Relaxed structures from a DFT study of As on Si's site at the Frank partial of interstitial type in Si (Fd-3m)

They can include metastable forms and reference structures, such as a clean host or a free molecule. Learned potentials proposed many of the starting structures, and made any amorphous part.

The defect in the dipole's cell (AsSi623, charge +1), relaxed in r2SCAN:
624
Lattice="20.0514 -20.3168 -0.0005 20.2121 20.3168 -0.0013 0 0 15.3992" pbc="T T T"
Si 25.358 -12.391 0.02
Si 18.648 -9.758 0.018
Si 14.115 -9.165 0.003
Si 20.896 -9.009 0.039
Si 14.132 -6.773 0.042
Si 25.559 6.787 0.041
Si 18.797 9.019 0.038
Si 25.578 9.18 0.002
Si 21.045 9.769 0.017
Si 14.336 12.402 0.019
Si 25.371 -10.048 0.058
Si 27.655 -9.519 0.102
Si 27.65 -7.137 0.118
Si 20.92 -6.658 0.079
Si 29.914 -6.559 0.129
Si 23.199 -5.97 0.1
Si 16.367 -5.899 0.067
Si 23.24 -3.594 0.14
Si 16.38 -3.519 0.118
Si 11.798 -2.813 0.119
Si 18.657 -2.738 0.128
Si 21.032 2.75 0.128
Si 27.893 2.828 0.119
Si 23.31 3.532 0.116
Si 16.449 3.604 0.14
Si 23.325 5.912 0.066
Si 16.492 5.98 0.1
Si 9.775 6.563 0.132
Si 18.771 6.668 0.078
Si 12.039 7.143 0.119
Si 12.036 9.526 0.102
Si 14.319 10.058 0.06
Si 29.931 -4.162 0.171
Si 25.527 -2.884 0.166
Si 18.707 -0.366 0.192
Si 20.982 0.378 0.191
Si 14.163 2.895 0.167
Si 9.757 4.165 0.177
Si 25.516 -0.463 0.28
Si 14.173 0.473 0.279
Si 11.913 -0.295 0.425
Si 27.778 0.307 0.422
Si 8.301 -1.339 1.471
Si 31.381 1.367 1.455
Si 6.013 -1.136 1.596
Si 33.774 -1.084 1.597
Si 33.669 1.173 1.608
Si 19.752 -19.146 1.749
Si 35.862 -1.956 1.746
Si 5.955 1.126 1.655
Si 3.846 1.957 1.738
Si 37.818 1.984 1.728
Si 22.091 18.348 1.73
Si 19.945 19.16 1.746
Si 17.564 -15.991 1.834
Si 6.386 -4.769 1.839
Si 8.504 -3.635 1.839
Si 31.191 3.665 1.839
Si 33.31 4.79 1.837
Si 22.133 16.007 1.834
Si 24.119 -16.06 1.868
Si 19.759 -15.201 1.853
Si 13.081 -13.201 1.866
Si 26.442 -13.25 1.944
Si 19.755 -12.87 1.897
Si 15.265 -12.229 1.887
Si 21.99 -12.142 1.919
Si 15.272 -9.872 1.925
Si 10.807 -9.575 1.89
Si 17.5 -9.017 1.946
Si 10.854 -7.196 1.887
Si 33.34 -4.732 1.881
Si 35.634 -4.255 1.867
Si 6.363 4.741 1.897
Si 28.836 7.211 1.885
Si 22.193 9.03 1.945
Si 28.885 9.591 1.889
Si 24.421 9.888 1.923
Si 17.708 12.151 1.917
Si 24.431 12.245 1.885
Si 19.941 12.882 1.896
Si 26.613 13.222 1.865
Si 13.249 13.256 1.947
Si 19.94 15.212 1.852
Si 28.739 -10.437 2.031
Si 22.01 -9.807 1.961
Si 24.285 -9.18 1.985
Si 30.998 -7.492 2.038
Si 24.305 -6.817 2.022
Si 17.517 -6.656 1.988
Si 26.587 -6.199 2.046
Si 12.976 -6.032 1.97
Si 19.779 -5.881 2.007
Si 12.965 -3.595 2.035
Si 19.81 -3.518 2.049
Si 15.226 -2.736 2.05
Si 24.464 2.75 2.048
Si 19.88 3.529 2.048
Si 26.723 3.61 2.032
Si 19.913 5.893 2.006
Si 26.715 6.048 1.969
Si 13.106 6.208 2.047
Si 22.175 6.669 1.987
Si 15.385 6.827 2.021
Si 8.694 7.499 2.042
Si 15.408 9.191 1.985
Si 17.684 9.816 1.96
Si 10.954 10.444 2.031
Si 26.617 -3.792 2.082
Si 28.899 -3.156 2.131
Si 22.097 -2.786 2.067
Si 22.121 -0.41 2.123
Si 17.568 0.422 2.124
Si 17.592 2.799 2.067
Si 10.79 3.157 2.136
Si 13.069 3.801 2.083
Si 15.302 -0.341 2.177
Si 24.386 0.355 2.174
Si 28.807 -0.724 2.424
Si 10.877 0.719 2.424
Si 8.826 -0.069 3.334
Si 30.828 0.147 3.335
Si 5.037 -1.928 3.543
Si 34.666 1.952 3.546
As 32.549 -1.576 3.567
Si 2.883 -1.158 3.646
Si 36.818 1.177 3.645
Si 7.154 1.596 3.575
Si 20.763 -18.34 3.678
Si 36.857 -1.135 3.661
Si 2.848 1.155 3.662
Si 18.939 18.352 3.677
Si 20.834 -15.998 3.774
Si 23.051 -15.259 3.796
Si 16.471 -15.224 3.766
Si 16.431 -12.903 3.808
Si 23.08 -12.945 3.841
Si 18.645 -12.097 3.826
Si 11.954 -10.231 3.817
Si 9.706 -6.542 3.802
Si 5.183 -4.217 3.755
Si 9.727 -4.151 3.787
Si 32.244 -3.919 3.818
Si 7.445 3.882 3.819
Si 29.961 4.169 3.784
Si 34.512 4.241 3.754
Si 29.986 6.561 3.801
Si 32.121 7.721 3.794
Si 27.738 10.248 3.815
Si 21.052 12.11 3.825
Si 27.784 12.613 3.794
Si 23.264 12.919 3.807
Si 16.618 12.952 3.84
Si 23.228 15.24 3.764
Si 16.651 15.265 3.796
Si 18.865 16.01 3.773
Si 25.36 -12.388 3.87
Si 25.375 -10.043 3.908
Si 18.648 -9.756 3.868
Si 14.115 -9.165 3.853
Si 20.897 -9.008 3.889
Si 14.132 -6.772 3.892
Si 20.92 -6.657 3.929
Si 23.199 -5.969 3.95
Si 16.367 -5.899 3.917
Si 23.325 5.912 3.916
Si 16.492 5.98 3.95
Si 18.771 6.668 3.928
Si 25.559 6.787 3.891
Si 18.797 9.019 3.888
Si 25.578 9.18 3.851
Si 21.045 9.769 3.867
Si 14.32 10.055 3.909
Si 14.338 12.399 3.871
Si 27.661 -9.513 3.953
Si 27.657 -7.127 3.969
Si 29.927 -6.554 3.982
Si 29.926 -4.147 4.031
Si 23.24 -3.593 3.989
Si 16.38 -3.519 3.967
Si 25.526 -2.884 4.017
Si 11.798 -2.813 3.97
Si 18.658 -2.738 3.978
Si 18.707 -0.366 4.041
Si 20.983 0.378 4.041
Si 21.032 2.75 3.977
Si 27.891 2.831 3.967
Si 14.163 2.895 4.017
Si 23.31 3.532 3.967
Si 16.449 3.604 3.99
Si 9.757 4.165 4.027
Si 9.775 6.563 3.982
Si 12.039 7.143 3.969
Si 12.036 9.526 3.953
Si 25.515 -0.462 4.125
Si 14.173 0.473 4.129
Si 11.913 -0.295 4.275
Si 27.776 0.31 4.274
Si 8.301 -1.339 5.322
Si 31.395 1.356 5.344
Si 6.013 -1.136 5.447
Si 33.682 1.167 5.444
Si 5.955 1.126 5.505
Si 19.752 -19.146 5.598
Si 35.863 -1.96 5.577
Si 33.768 -1.09 5.555
Si 3.845 1.957 5.588
Si 37.819 1.984 5.582
Si 22.091 18.348 5.581
Si 19.945 19.16 5.599
Si 24.119 -16.06 5.718
Si 17.564 -15.991 5.686
Si 19.759 -15.201 5.703
Si 13.08 -13.204 5.717
Si 19.755 -12.87 5.747
Si 15.264 -12.23 5.737
Si 10.807 -9.575 5.741
Si 10.854 -7.196 5.737
Si 6.386 -4.769 5.689
Si 35.635 -4.256 5.719
Si 8.504 -3.635 5.689
Si 31.188 3.659 5.685
Si 6.363 4.741 5.747
Si 33.308 4.786 5.688
Si 28.836 7.212 5.736
Si 28.885 9.591 5.739
Si 24.431 12.245 5.736
Si 19.941 12.881 5.746
Si 26.613 13.222 5.715
Si 19.94 15.212 5.703
Si 22.133 16.007 5.684
Si 26.442 -13.25 5.794
Si 21.99 -12.142 5.769
Si 15.271 -9.873 5.775
Si 22.009 -9.807 5.811
Si 24.285 -9.18 5.835
Si 17.5 -9.017 5.796
Si 17.517 -6.656 5.838
Si 12.976 -6.032 5.82
Si 33.34 -4.729 5.763
Si 26.716 6.048 5.819
Si 22.175 6.669 5.837
Si 22.193 9.03 5.795
Si 15.409 9.19 5.836
Si 17.684 9.816 5.811
Si 24.421 9.888 5.773
Si 17.708 12.151 5.769
Si 13.25 13.256 5.793
Si 28.739 -10.437 5.881
Si 31 -7.492 5.895
Si 24.305 -6.817 5.871
Si 26.586 -6.198 5.898
Si 19.779 -5.881 5.857
Si 26.618 -3.791 5.933
Si 12.965 -3.595 5.885
Si 19.81 -3.517 5.899
Si 22.098 -2.786 5.917
Si 15.226 -2.736 5.899
Si 17.592 2.799 5.917
Si 24.465 2.75 5.898
Si 19.88 3.53 5.898
Si 26.724 3.61 5.884
Si 13.069 3.801 5.933
Si 19.913 5.893 5.856
Si 13.106 6.208 5.897
Si 15.386 6.827 5.871
Si 8.694 7.499 5.891
Si 10.954 10.445 5.882
Si 28.895 -3.143 5.994
Si 22.123 -0.41 5.972
Si 15.302 -0.341 6.027
Si 17.568 0.422 5.974
Si 24.39 0.354 6.025
Si 10.79 3.157 5.986
Si 28.805 -0.705 6.275
Si 10.877 0.719 6.274
Si 8.826 -0.069 7.184
Si 30.851 0.081 7.194
Si 5.037 -1.927 7.394
Si 32.514 -1.591 7.431
Si 7.154 1.596 7.425
Si 34.659 1.939 7.403
Si 20.762 -18.341 7.529
Si 2.883 -1.158 7.496
Si 36.842 -1.141 7.512
Si 2.847 1.155 7.512
Si 36.813 1.171 7.494
Si 18.929 18.353 7.524
Si 20.833 -15.999 7.624
Si 23.049 -15.261 7.646
Si 16.467 -15.228 7.616
Si 5.183 -4.217 7.605
Si 9.727 -4.151 7.637
Si 29.963 4.165 7.637
Si 34.509 4.23 7.603
Si 29.986 6.557 7.649
Si 32.121 7.72 7.645
Si 27.784 12.613 7.644
Si 23.228 15.24 7.615
Si 18.864 16.011 7.623
Si 16.43 -12.906 7.658
Si 23.078 -12.948 7.691
Si 25.358 -12.391 7.72
Si 18.643 -12.099 7.676
Si 11.954 -10.232 7.666
Si 18.647 -9.758 7.717
Si 14.114 -9.165 7.703
Si 20.896 -9.009 7.738
Si 14.132 -6.773 7.742
Si 9.706 -6.542 7.652
Si 32.241 -3.878 7.676
Si 7.445 3.882 7.669
Si 25.559 6.787 7.741
Si 18.797 9.019 7.739
Si 25.578 9.18 7.701
Si 21.045 9.769 7.717
Si 27.738 10.248 7.665
Si 21.052 12.11 7.675
Si 14.337 12.402 7.722
Si 23.264 12.919 7.657
Si 16.616 12.955 7.691
Si 16.65 15.268 7.651
Si 25.371 -10.047 7.758
Si 27.655 -9.519 7.803
Si 27.65 -7.136 7.819
Si 20.92 -6.658 7.778
Si 29.914 -6.557 7.833
Si 23.199 -5.97 7.799
Si 16.367 -5.899 7.767
Si 23.24 -3.594 7.839
Si 16.38 -3.519 7.817
Si 11.798 -2.813 7.819
Si 18.658 -2.738 7.828
Si 21.033 2.75 7.827
Si 27.891 2.828 7.819
Si 23.31 3.532 7.816
Si 16.449 3.604 7.839
Si 23.325 5.912 7.765
Si 16.492 5.98 7.8
Si 9.775 6.563 7.831
Si 18.771 6.668 7.778
Si 12.039 7.144 7.819
Si 12.036 9.526 7.803
Si 14.32 10.057 7.757
Si 29.929 -4.159 7.88
Si 25.526 -2.883 7.868
Si 18.708 -0.366 7.891
Si 20.984 0.378 7.89
Si 14.163 2.895 7.867
Si 9.757 4.165 7.876
Si 25.514 -0.462 7.979
Si 14.173 0.473 7.979
Si 11.913 -0.295 8.124
Si 27.772 0.31 8.127
Si 8.3 -1.339 9.172
Si 31.388 1.355 9.177
Si 6.012 -1.136 9.297
Si 33.673 1.146 9.299
Si 19.749 -19.147 9.448
Si 35.844 -1.95 9.436
Si 33.737 -1.115 9.353
Si 5.954 1.125 9.355
Si 3.844 1.957 9.438
Si 37.815 1.981 9.432
Si 22.087 18.348 9.429
Si 19.939 19.159 9.446
Si 17.562 -15.995 9.535
Si 6.386 -4.769 9.539
Si 8.504 -3.635 9.539
Si 31.187 3.652 9.538
Si 33.306 4.783 9.538
Si 22.132 16.007 9.534
Si 24.118 -16.061 9.568
Si 19.756 -15.202 9.553
Si 26.441 -13.251 9.644
Si 13.08 -13.208 9.566
Si 19.754 -12.871 9.597
Si 15.263 -12.231 9.587
Si 21.988 -12.143 9.619
Si 15.271 -9.874 9.624
Si 10.807 -9.576 9.59
Si 17.5 -9.018 9.646
Si 10.855 -7.196 9.587
Si 33.332 -4.734 9.601
Si 35.626 -4.249 9.569
Si 6.362 4.74 9.597
Si 28.837 7.21 9.585
Si 22.193 9.03 9.645
Si 28.886 9.59 9.588
Si 24.421 9.888 9.623
Si 17.707 12.152 9.619
Si 24.431 12.245 9.586
Si 19.94 12.882 9.596
Si 26.613 13.222 9.565
Si 13.249 13.258 9.645
Si 19.939 15.213 9.553
Si 28.738 -10.439 9.731
Si 22.008 -9.808 9.66
Si 24.284 -9.181 9.685
Si 30.998 -7.492 9.742
Si 24.304 -6.818 9.721
Si 17.517 -6.656 9.687
Si 26.584 -6.2 9.747
Si 12.976 -6.032 9.67
Si 19.779 -5.881 9.707
Si 12.966 -3.595 9.734
Si 19.81 -3.518 9.749
Si 15.226 -2.736 9.749
Si 24.464 2.749 9.748
Si 19.88 3.529 9.748
Si 26.723 3.61 9.734
Si 19.913 5.893 9.706
Si 26.716 6.047 9.669
Si 13.106 6.208 9.747
Si 22.175 6.669 9.687
Si 15.385 6.828 9.721
Si 8.693 7.498 9.741
Si 15.408 9.192 9.685
Si 17.683 9.817 9.66
Si 10.952 10.445 9.731
Si 26.619 -3.792 9.782
Si 28.896 -3.147 9.838
Si 22.098 -2.787 9.767
Si 22.121 -0.41 9.824
Si 17.569 0.422 9.823
Si 17.592 2.799 9.767
Si 10.791 3.157 9.835
Si 13.069 3.801 9.783
Si 15.302 -0.341 9.876
Si 24.386 0.354 9.876
Si 28.81 -0.708 10.124
Si 10.877 0.719 10.124
Si 8.827 -0.069 11.034
Si 30.859 0.08 11.035
Si 5.034 -1.927 11.243
Si 34.654 1.939 11.244
Si 32.529 -1.587 11.271
Si 2.878 -1.159 11.346
Si 36.808 1.169 11.345
Si 7.154 1.596 11.274
Si 20.759 -18.342 11.379
Si 36.844 -1.143 11.36
Si 2.845 1.154 11.363
Si 18.93 18.353 11.376
Si 20.832 -16 11.473
Si 23.048 -15.262 11.496
Si 16.466 -15.228 11.465
Si 16.43 -12.906 11.507
Si 23.078 -12.948 11.541
Si 18.643 -12.099 11.525
Si 11.954 -10.234 11.516
Si 9.706 -6.542 11.502
Si 5.183 -4.217 11.455
Si 9.727 -4.151 11.486
Si 32.243 -3.872 11.518
Si 7.445 3.882 11.518
Si 29.961 4.167 11.485
Si 34.51 4.229 11.453
Si 29.986 6.557 11.5
Si 32.121 7.718 11.494
Si 27.739 10.247 11.515
Si 21.051 12.11 11.524
Si 27.784 12.612 11.494
Si 23.263 12.919 11.506
Si 16.615 12.957 11.54
Si 23.227 15.241 11.464
Si 16.647 15.27 11.495
Si 18.862 16.011 11.472
Si 25.357 -12.392 11.57
Si 25.371 -10.048 11.608
Si 18.647 -9.758 11.567
Si 14.114 -9.165 11.552
Si 20.896 -9.009 11.588
Si 14.132 -6.773 11.591
Si 20.919 -6.658 11.628
Si 23.198 -5.97 11.649
Si 16.367 -5.899 11.616
Si 23.325 5.912 11.615
Si 16.492 5.981 11.649
Si 18.771 6.669 11.628
Si 25.559 6.787 11.59
Si 18.797 9.02 11.588
Si 25.578 9.179 11.551
Si 21.045 9.77 11.567
Si 14.32 10.056 11.608
Si 14.336 12.4 11.57
Si 27.655 -9.519 11.652
Si 27.65 -7.137 11.668
Si 29.914 -6.556 11.681
Si 29.932 -4.159 11.725
Si 23.24 -3.594 11.689
Si 16.38 -3.519 11.667
Si 25.526 -2.884 11.716
Si 11.798 -2.813 11.669
Si 18.658 -2.738 11.678
Si 18.708 -0.366 11.741
Si 20.983 0.378 11.741
Si 21.033 2.75 11.677
Si 27.892 2.828 11.667
Si 14.163 2.895 11.717
Si 23.31 3.532 11.667
Si 16.449 3.605 11.689
Si 9.757 4.165 11.726
Si 9.775 6.562 11.681
Si 12.039 7.143 11.669
Si 12.036 9.525 11.652
Si 25.515 -0.462 11.828
Si 14.173 0.473 11.829
Si 11.913 -0.295 11.974
Si 27.773 0.31 11.972
Si 8.3 -1.34 13.021
Si 31.387 1.356 13.018
Si 6.012 -1.136 13.145
Si 33.672 1.147 13.145
Si 33.738 -1.113 13.198
Si 5.954 1.126 13.204
Si 19.746 -19.147 13.3
Si 35.845 -1.949 13.285
Si 3.845 1.957 13.287
Si 37.811 1.98 13.281
Si 22.086 18.349 13.281
Si 19.938 19.159 13.298
Si 24.118 -16.061 13.418
Si 17.561 -15.995 13.384
Si 19.756 -15.203 13.403
Si 13.08 -13.207 13.415
Si 19.754 -12.871 13.446
Si 15.263 -12.231 13.436
Si 10.807 -9.576 13.439
Si 10.855 -7.196 13.436
Si 6.386 -4.769 13.389
Si 33.332 -4.733 13.442
Si 35.626 -4.248 13.416
Si 8.504 -3.635 13.388
Si 31.188 3.652 13.386
Si 6.362 4.74 13.447
Si 33.306 4.783 13.386
Si 28.837 7.211 13.435
Si 28.886 9.59 13.439
Si 24.431 12.245 13.435
Si 19.94 12.882 13.446
Si 26.614 13.222 13.414
Si 19.939 15.213 13.401
Si 22.132 16.007 13.383
Si 26.441 -13.251 13.494
Si 21.988 -12.143 13.468
Si 15.272 -9.874 13.474
Si 22.008 -9.808 13.51
Si 24.284 -9.181 13.535
Si 17.5 -9.018 13.496
Si 17.517 -6.656 13.537
Si 12.976 -6.032 13.519
Si 26.716 6.047 13.519
Si 22.175 6.669 13.536
Si 22.193 9.031 13.495
Si 15.408 9.192 13.535
Si 17.683 9.818 13.51
Si 24.421 9.888 13.473
Si 17.706 12.153 13.467
Si 13.249 13.258 13.494
Si 28.738 -10.439 13.58
Si 30.998 -7.493 13.589
Si 24.304 -6.818 13.57
Si 26.584 -6.2 13.596
Si 19.779 -5.881 13.557
Si 26.619 -3.793 13.631
Si 12.966 -3.595 13.584
Si 19.81 -3.518 13.598
Si 22.098 -2.787 13.617
Si 15.226 -2.736 13.599
Si 24.465 2.749 13.598
Si 17.592 2.799 13.617
Si 19.88 3.53 13.598
Si 26.724 3.609 13.582
Si 13.069 3.801 13.632
Si 19.913 5.893 13.556
Si 13.106 6.208 13.597
Si 15.385 6.828 13.571
Si 8.693 7.498 13.591
Si 10.952 10.444 13.58
Si 28.897 -3.149 13.683
Si 22.122 -0.41 13.674
Si 15.302 -0.341 13.726
Si 17.568 0.422 13.673
Si 24.389 0.354 13.726
Si 10.791 3.157 13.685
Si 28.806 -0.711 13.969
Si 10.877 0.719 13.973
Si 8.826 -0.07 14.883
Si 30.855 0.083 14.876
Si 5.037 -1.928 15.092
Si 32.519 -1.589 15.111
Si 7.154 1.596 15.124
Si 34.65 1.94 15.09
Si 20.762 -18.341 15.227
Si 2.882 -1.158 15.195
Si 36.841 -1.141 15.208
Si 2.847 1.155 15.212
Si 36.806 1.172 15.198
Si 18.928 18.353 15.229
Si 20.833 -15.999 15.323
Si 23.049 -15.261 15.345
Si 16.467 -15.228 15.314
Si 5.183 -4.217 15.304
Si 9.727 -4.151 15.336
Si 29.963 4.167 15.333
Si 34.51 4.231 15.302
Si 32.121 7.72 15.343
Si 27.784 12.612 15.344
Si 23.227 15.24 15.314
Si 16.649 15.269 15.34
Si 18.863 16.011 15.322
Si 16.43 -12.905 15.357
Si 23.078 -12.948 15.39
Si 18.643 -12.098 15.375
Si 11.954 -10.232 15.366
Si 9.706 -6.542 15.351
Si 32.241 -3.876 15.362
Si 7.445 3.882 15.368
Si 29.986 6.559 15.351
Si 27.738 10.248 15.364
Si 21.052 12.11 15.374
Si 23.264 12.919 15.356
Si 16.616 12.956 15.39
